Relaxed crystal structures

MnPt3 (Pm-3m), relaxed in r2SCAN:
{"group": "Pm-3m", "cell": {"a": 3.909}, "sites": [["Mn", "1a", 0, 0, 0], ["Pt", "3c", 0, 0.5, 0.5]]}

NiPt3 (Pm-3m), relaxed in r2SCAN:
{"group": "Pm-3m", "cell": {"a": 3.853}, "sites": [["Ni", "1a", 0, 0, 0], ["Pt", "3c", 0, 0.5, 0.5]]}

CrIr3 (Pm-3m), relaxed in r2SCAN:
{"group": "Pm-3m", "cell": {"a": 3.806}, "sites": [["Cr", "1a", 0, 0, 0], ["Ir", "3c", 0, 0.5, 0.5]]}

Ir (Fm-3m), relaxed in r2SCAN:
{"group": "Fm-3m", "cell": {"a": 3.844}, "sites": [["Ir", "4a", 0, 0, 0]]}
